Relaxed crystal structures

NiS (P63/mmc), relaxed in r2SCAN:
{"group": "P6_3/mmc", "cell": {"a": 3.466, "c": 5.395}, "sites": [["Ni", "2a", 0, 0, 0], ["S", "2c", "1/3", "2/3", 0.25]]}

Ni3S2 (R32), relaxed in r2SCAN:
{"group": "R32", "cell": {"a": 5.676, "c": 7.06}, "sites": [["Ni", "9e", 0.2551, 0, 0.5], ["S", "6c", 0, 0, 0.2545]]}

NiS2 (Pnnm), relaxed in r2SCAN:
{"group": "Pnnm", "cell": {"a": 4.629, "b": 5.686, "c": 3.562}, "sites": [["Ni", "2a", 0, 0, 0], ["S", "4g", 0.1794, 0.3915, 0]]}

NiTi3S6 (R-3), relaxed in r2SCAN:
{"group": "R-3", "cell": {"a": 5.902, "c": 17.081}, "sites": [["Ni", "3b", 0, 0, 0.5], ["Ti", "3a", 0, 0, 0], ["Ti", "6c", 0, 0, 0.3286], ["S", "18f", 0.3363, -0.0038, 0.2493]]}

NiTiS3 (R-3), relaxed in r2SCAN:
{"group": "R-3", "cell": {"a": 5.985, "c": 16.269}, "sites": [["Ni", "6c", 0, 0, 0.3421], ["Ti", "6c", 0, 0, 0.1611], ["S", "18f", 0.3209, -0.001, 0.252]]}

NiTiS3 (R-3), relaxed in r2SCAN:
{"group": "R-3", "cell": {"a": 6.019, "c": 16.631}, "sites": [["Ti", "3b", 0, 0, 0.5], ["Ti", "3a", 0, 0, 0], ["Ni", "6c", 0, 0, 0.3256], ["S", "18f", 0.3351, -0.008, 0.2533]]}

NiTiS3 (C2/m), relaxed in r2SCAN:
{"group": "C2/m", "cell": {"a": 17.647, "b": 3.436, "c": 5.663, "beta": 90.1}, "sites": [["Ni", "2a", 0, 0, 0], ["Ni", "2c", 0, 0, 0.5], ["Ti", "4i", 0.3347, 0, 0], ["S", "4i", 0.5532, 0, 0.2538], ["S", "4i", 0.2212, 0, 0.2409], ["S", "4i", 0.891, 0, 0.2468]]}

NiS2 (R-3m), relaxed in r2SCAN:
{"group": "R-3m", "cell": {"a": 3.609, "c": 13.149}, "sites": [["Ni", "3a", 0, 0, 0], ["S", "6c", 0, 0, 0.4214]]}

Ni2TiS4 (C2/m), relaxed in r2SCAN:
{"group": "C2/m", "cell": {"a": 12.386, "b": 3.441, "c": 6.029, "beta": 118.61}, "sites": [["Ti", "2a", 0, 0, 0], ["Ni", "4i", 0.2647, 0, 0.2827], ["S", "4i", 0.1276, 0, 0.4479], ["S", "4i", 0.3671, 0, 0.0336]]}

NiS (F-43m), relaxed in r2SCAN:
{"group": "F-43m", "cell": {"a": 5.001}, "sites": [["Ni", "4a", 0, 0, 0], ["S", "4c", 0.25, 0.25, 0.25]]}

NiTiS2 (P-3m1), relaxed in r2SCAN:
{"group": "P-3m1", "cell": {"a": 3.405, "c": 5.706}, "sites": [["Ti", "1a", 0, 0, 0], ["Ni", "1b", 0, 0, 0.5], ["S", "2d", "1/3", "2/3", 0.2614]]}
